Relaxed structures: P42/mnm GeO2(100) on P4/nmm ThOS(001)

4 cells of GeO2(100) on 3 of ThOS(001), with [001] along [110]; the film is strained by −2.4% and −4.4% in the plane and +3.7% along its normal. The learned potential PET-MAD placed the film on the substrate, for up to three pairs of terminations. DFT then relaxed up to 6 Å on each side of the interface, with the rest of the substrate held and the rest of the film rigid, and the same atoms of each slab alone.

The interface (32 Ge, 88 O, 24 S and 24 Th atoms), relaxed in r2SCAN+rVV10:
168
Lattice="3.9669 3.9669 0 -7.9338 3.9669 0 0 0 60.48" pbc="T T F"
S -5.957 3.97 7.484
S -1.99 3.97 7.484
S 1.977 3.97 7.484
Th -0.001 1.981 8.613
Th -3.968 5.948 8.613
Th -0.001 5.948 8.613
O -1.981 1.984 9.944
O -7.931 3.967 9.943
O -3.965 3.967 9.943
O 0.002 3.967 9.943
O -5.948 5.951 9.944
O -1.981 5.951 9.944
Th -5.95 3.969 11.284
Th -1.983 3.969 11.284
Th 1.984 3.969 11.284
S -3.967 1.983 12.371
S 0 1.983 12.371
S -3.967 5.95 12.371
S -5.95 3.967 14.247
S -1.983 3.967 14.247
S 1.983 3.967 14.247
Th -3.967 1.983 15.335
Th 0 1.983 15.335
Th -3.967 5.95 15.335
O 0 0 16.686
O -1.983 1.983 16.686
O 1.983 1.983 16.686
O -3.967 3.967 16.686
O 0 3.967 16.686
O -1.983 5.95 16.686
Th -5.95 3.967 18.037
Th -1.983 3.967 18.037
Th 1.983 3.967 18.037
S -3.967 1.983 19.124
S 0 1.983 19.124
S -3.967 5.95 19.124
S -5.95 3.967 21
S -1.983 3.967 21
S 1.983 3.967 21
Th -3.967 1.983 22.088
Th 0 1.983 22.088
Th -3.967 5.95 22.088
O 0 0 23.439
O -1.983 1.983 23.439
O 1.983 1.983 23.439
O -3.967 3.967 23.439
O 0 3.967 23.439
O -1.983 5.95 23.439
Th -5.95 3.967 24.79
Th -1.983 3.967 24.79
Th 1.983 3.967 24.79
S -3.967 1.983 25.877
S 0 1.983 25.877
S -3.967 5.95 25.877
S -5.95 3.967 27.753
S -1.983 3.967 27.753
S 1.983 3.967 27.753
Th -3.967 1.984 28.83
Th 0.002 1.982 28.835
Th -3.969 5.952 28.835
O 0 0 30.156
O -1.991 1.988 30.185
O 1.983 1.984 30.155
O -3.963 3.961 30.185
O -0.005 3.974 30.185
O -1.977 5.946 30.185
Th -5.954 3.971 31.526
Th -1.985 3.968 31.51
Th 1.988 3.962 31.521
S 0.034 1.949 32.619
S -4.002 5.986 32.626
S -3.969 1.985 32.72
O -1.445 1.43 35.33
O 0.56 3.437 35.331
O -4.403 4.399 35.32
O -2.412 6.392 35.32
Ge -0.024 2.015 36.261
Ge -4.966 2.987 36.275
Ge 1.963 3.995 36.3
Ge -3.005 4.993 36.276
O -0.238 0.251 37.01
O 1.74 2.228 37.009
O -3.213 3.223 37.014
O -1.236 5.202 37.015
O -0.776 2.768 37.765
O -5.738 3.76 37.765
O 1.205 4.755 37.781
O -3.755 5.745 37.769
Ge -2.447 2.458 38.539
Ge -0.466 4.439 38.539
Ge -5.424 5.428 38.535
Ge -3.439 7.414 38.535
O 0.885 1.104 39.348
O 2.869 3.088 39.348
O -4.072 2.098 39.352
O -2.089 4.082 39.351
O -1.598 1.606 40.008
O 0.385 3.587 40.007
O -4.571 4.579 40.005
O -2.588 6.561 40.005
Ge 0.028 1.961 40.816
Ge -4.93 2.953 40.816
Ge 2.012 3.945 40.816
Ge -2.947 4.936 40.816
O -0.349 0.358 41.658
O 1.634 2.342 41.658
O -3.325 3.334 41.658
O -1.341 5.317 41.658
O -0.845 2.838 42.257
O -5.804 3.83 42.257
O 1.138 4.822 42.257
O -3.82 5.813 42.257
Ge -2.451 2.456 43.098
Ge -0.468 4.439 43.098
Ge -5.426 5.431 43.098
Ge -3.443 7.415 43.098
O 0.9 1.086 43.938
O -4.058 2.078 43.938
O 2.884 3.07 43.938
O -2.075 4.062 43.938
O -1.579 1.583 44.54
O 0.404 3.566 44.54
O -4.554 4.558 44.54
O -2.571 6.541 44.54
Ge 0.028 1.961 45.379
Ge -4.93 2.953 45.379
Ge 2.012 3.945 45.379
Ge -2.947 4.936 45.379
O -0.349 0.358 46.221
O 1.634 2.342 46.221
O -3.325 3.334 46.221
O -1.341 5.317 46.221
O -0.845 2.838 46.82
O -5.804 3.83 46.82
O 1.138 4.822 46.82
O -3.82 5.813 46.82
Ge -2.451 2.456 47.661
Ge -0.468 4.439 47.661
Ge -5.426 5.431 47.661
Ge -3.443 7.415 47.661
O 0.885 1.104 48.476
O -4.074 2.095 48.476
O 2.869 3.087 48.476
O -2.09 4.079 48.476
O -1.59 1.598 49.128
O 0.394 3.582 49.128
O -4.565 4.573 49.128
O -2.581 6.557 49.128
Ge 0.032 1.959 49.94
Ge -4.926 2.95 49.94
Ge 2.016 3.942 49.94
Ge -2.943 4.934 49.94
O -0.283 0.291 50.714
O 1.701 2.274 50.714
O -3.258 3.266 50.714
O -1.274 5.249 50.714
O -0.735 2.729 51.464
O -5.693 3.72 51.464
O 1.249 4.712 51.464
O -3.71 5.704 51.464
Ge -2.496 2.505 52.204
Ge -0.512 4.488 52.204
Ge -5.471 5.48 52.204
Ge -3.487 7.463 52.204
O -1.901 3.894 53.176
O -6.86 4.886 53.176
O 0.082 5.878 53.176
O -4.877 6.869 53.176

The strained slab of P42/mnm GeO2(100) alone (32 Ge and 64 O atoms), relaxed in r2SCAN+rVV10:
96
Lattice="3.9669 3.9669 0 -7.9338 3.9669 0 0 0 32" pbc="T T F"
O -1.426 1.435 7.071
O 0.558 3.418 7.071
O -4.4 4.411 7.071
O -2.417 6.394 7.071
Ge -0.031 2.024 8.036
Ge -4.989 3.016 8.035
Ge 1.952 4.007 8.036
Ge -3.006 5 8.036
O -0.253 0.262 8.778
O 1.731 2.246 8.778
O -3.227 3.237 8.778
O -1.244 5.222 8.778
O -0.791 2.783 9.527
O -5.749 3.776 9.526
O 1.193 4.767 9.527
O -3.765 5.759 9.527
Ge -2.459 2.469 10.299
Ge -0.476 4.452 10.299
Ge -5.434 5.445 10.299
Ge -3.45 7.428 10.299
O 0.878 1.116 11.115
O -4.081 2.107 11.115
O 2.861 3.1 11.114
O -2.098 4.091 11.114
O -1.606 1.616 11.766
O 0.378 3.599 11.767
O -4.581 4.591 11.766
O -2.598 6.574 11.766
Ge 0.019 1.974 12.579
Ge -4.94 2.966 12.579
Ge 2.002 3.958 12.579
Ge -2.956 4.949 12.579
O -0.359 0.372 13.421
O 1.624 2.355 13.421
O -3.334 3.347 13.421
O -1.351 5.33 13.421
O -0.855 2.851 14.02
O -5.814 3.843 14.02
O 1.128 4.835 14.02
O -3.83 5.826 14.02
Ge -2.461 2.469 14.861
Ge -0.477 4.452 14.861
Ge -5.436 5.444 14.861
Ge -3.453 7.428 14.861
O 0.891 1.099 15.701
O -4.068 2.091 15.701
O 2.874 3.083 15.701
O -2.085 4.075 15.701
O -1.589 1.596 16.303
O 0.395 3.579 16.303
O -4.564 4.571 16.303
O -2.581 6.554 16.303
Ge 0.019 1.974 17.142
Ge -4.94 2.966 17.142
Ge 2.002 3.958 17.142
Ge -2.956 4.949 17.142
O -0.359 0.372 17.984
O 1.624 2.355 17.984
O -3.334 3.347 17.984
O -1.351 5.33 17.984
O -0.855 2.851 18.583
O -5.814 3.843 18.583
O 1.128 4.835 18.583
O -3.83 5.826 18.583
Ge -2.461 2.469 19.424
Ge -0.477 4.452 19.424
Ge -5.436 5.444 19.424
Ge -3.453 7.428 19.424
O 0.875 1.117 20.239
O -4.083 2.108 20.239
O 2.859 3.1 20.239
O -2.1 4.092 20.239
O -1.599 1.611 20.891
O 0.384 3.595 20.891
O -4.575 4.586 20.891
O -2.591 6.57 20.891
Ge 0.023 1.972 21.703
Ge -4.936 2.963 21.703
Ge 2.006 3.955 21.703
Ge -2.953 4.947 21.703
O -0.292 0.304 22.477
O 1.691 2.287 22.477
O -3.268 3.279 22.477
O -1.284 5.262 22.477
O -0.744 2.742 23.227
O -5.703 3.733 23.227
O 1.239 4.725 23.227
O -3.719 5.717 23.227
Ge -2.506 2.518 23.967
Ge -0.522 4.501 23.967
Ge -5.481 5.493 23.967
Ge -3.497 7.476 23.967
O -1.911 3.907 24.939
O -6.87 4.899 24.939
O 0.072 5.891 24.939
O -4.886 6.882 24.939
